Relaxed surfaces of SrBaP2Li2 (Pnnm)

Miller indices refer to the conventional cell with roughly a = 8.3 Å, b = 7.7 Å, c = 4.4 Å. A slab's termination, or an adsorbate's site, needn't be the most stable one. Unless it was free, the lattice is the bulk crystal's, which may come from another functional.

A (010) slab with CO added as an adsorbate (Ba8CLi16OP16Sr8), relaxed in r2SCAN with the first 24 atoms held:
50
Lattice="-8.8659 0 0 -4.433 -8.4079 0 0 0 32.508" pbc="T T F"
Li -8.866 -1.861 6.8
Li -4.433 -1.861 6.8
P -6.649 -1.937 8.008
P -2.216 -1.937 8.008
Ba -8.866 -4.247 9.098
Ba -4.433 -4.247 9.098
Sr -8.866 -0.071 9.396
Sr -4.433 -0.071 9.396
P -11.082 -6.329 10.504
P -6.649 -6.329 10.504
Li -6.649 -2.216 10.522
Li -2.216 -2.216 10.522
Li -8.866 -6.204 11.779
Li -4.433 -6.204 11.779
P -8.866 -2.267 11.78
P -4.433 -2.267 11.78
Sr -11.082 -4.244 13.083
Sr -6.649 -4.244 13.083
Ba -6.649 -0.015 13.065
Ba -2.216 -0.015 13.065
P -8.866 -6.274 14.361
P -4.433 -6.274 14.361
Li -8.866 -2.166 14.358
Li -4.433 -2.166 14.358
P -6.647 -2.071 15.649
P -2.217 -2.072 15.648
Li -11.09 -6.367 15.654
Li -6.639 -6.368 15.652
Ba -8.862 -4.225 16.938
Sr -8.864 -0.046 16.926
Sr -4.43 -0.04 16.91
Ba -4.431 -4.205 16.955
P -11.08 -6.475 18.233
P -6.646 -6.477 18.229
Li -6.636 -1.98 18.235
Li -2.227 -1.987 18.232
Li -4.434 -6.383 19.414
Li -8.859 -6.529 19.475
P -8.865 -2.105 19.484
P -4.43 -2.13 19.531
Sr -10.924 -4.275 20.612
Sr -6.783 -4.266 20.611
Ba -6.645 -0.094 20.972
Ba -2.226 -0.103 20.955
P -4.439 -5.818 21.878
P -8.85 -6.209 21.966
C -4.604 -7.351 22.96
Li -6.554 -6.362 23.232
O -12.387 -7.906 23.342
Li -11.1 -6.393 23.287

A (010) slab with CO added as an adsorbate (Ba8CLi16OP16Sr8), relaxed in r2SCAN with the first 24 atoms held:
50
Lattice="-8.8659 0 0 -4.433 -8.4079 0 0 0 32.508" pbc="T T F"
Li -8.866 -1.861 6.8
Li -4.433 -1.861 6.8
P -6.649 -1.937 8.008
P -2.216 -1.937 8.008
Ba -8.866 -4.247 9.098
Ba -4.433 -4.247 9.098
Sr -8.866 -0.071 9.396
Sr -4.433 -0.071 9.396
P -11.082 -6.329 10.504
P -6.649 -6.329 10.504
Li -6.649 -2.216 10.522
Li -2.216 -2.216 10.522
Li -8.866 -6.204 11.779
Li -4.433 -6.204 11.779
P -8.866 -2.267 11.78
P -4.433 -2.267 11.78
Sr -11.082 -4.244 13.083
Sr -6.649 -4.244 13.083
Ba -6.649 -0.015 13.065
Ba -2.216 -0.015 13.065
P -8.866 -6.274 14.361
P -4.433 -6.274 14.361
Li -8.866 -2.166 14.358
Li -4.433 -2.166 14.358
P -6.646 -2.071 15.645
P -2.22 -2.071 15.644
Li -11.081 -6.365 15.654
Li -6.651 -6.366 15.656
Ba -8.864 -4.222 16.95
Ba -4.433 -4.21 16.948
Sr -8.863 -0.034 16.925
Sr -4.435 -0.047 16.91
P -11.083 -6.476 18.237
P -6.648 -6.474 18.248
Li -6.643 -1.979 18.221
Li -2.223 -1.976 18.215
Li -8.872 -6.524 19.423
Li -4.425 -6.367 19.483
P -8.869 -2.15 19.466
P -4.43 -2.082 19.516
Sr -6.619 -4.198 20.648
Sr -2.24 -4.207 20.62
Ba -2.087 -0.07 20.948
Ba -6.762 -0.083 20.966
P -8.88 -6.472 21.958
P -4.411 -6.088 21.977
C -9.006 -4.727 22.646
O -7.9 -4.141 22.911
Li -10.977 -5.72 23.186
Li -6.653 -5.681 23.233

A (010) slab with CO added as an adsorbate (Ba8CLi16OP16Sr8), relaxed in r2SCAN with the first 24 atoms held:
50
Lattice="-8.8659 0 0 -4.433 -8.4079 0 0 0 32.508" pbc="T T F"
Li -8.866 -1.861 6.8
Li -4.433 -1.861 6.8
P -6.649 -1.937 8.008
P -2.216 -1.937 8.008
Ba -8.866 -4.247 9.098
Ba -4.433 -4.247 9.098
Sr -8.866 -0.071 9.396
Sr -4.433 -0.071 9.396
P -11.082 -6.329 10.504
P -6.649 -6.329 10.504
Li -6.649 -2.216 10.522
Li -2.216 -2.216 10.522
Li -8.866 -6.204 11.779
Li -4.433 -6.204 11.779
P -8.866 -2.267 11.78
P -4.433 -2.267 11.78
Sr -11.082 -4.244 13.083
Sr -6.649 -4.244 13.083
Ba -6.649 -0.015 13.065
Ba -2.216 -0.015 13.065
P -8.866 -6.274 14.361
P -4.433 -6.274 14.361
Li -8.866 -2.166 14.358
Li -4.433 -2.166 14.358
Li -6.651 -6.37 15.65
P -6.65 -2.072 15.648
P -2.215 -2.074 15.647
Li -11.081 -6.367 15.652
Ba -8.864 -4.22 16.947
Ba -4.434 -4.217 16.943
Sr -8.867 -0.035 16.917
Sr -4.433 -0.034 16.926
P -11.082 -6.476 18.233
P -6.65 -6.484 18.224
Li -6.649 -1.981 18.223
Li -2.219 -1.978 18.225
Li -8.864 -6.418 19.493
Li -4.433 -6.446 19.48
P -8.872 -2.115 19.501
P -4.428 -2.108 19.498
Sr -11.1 -4.279 20.586
Sr -6.611 -4.242 20.608
Ba -6.662 -0.081 20.945
Ba -2.218 -0.028 20.926
P -8.875 -6.105 22.01
P -4.429 -6.146 21.99
C -7.87 -3.139 22.824
Li -11.107 -6.045 23.211
Li -6.637 -5.992 23.202
O -8.501 -2.697 23.669
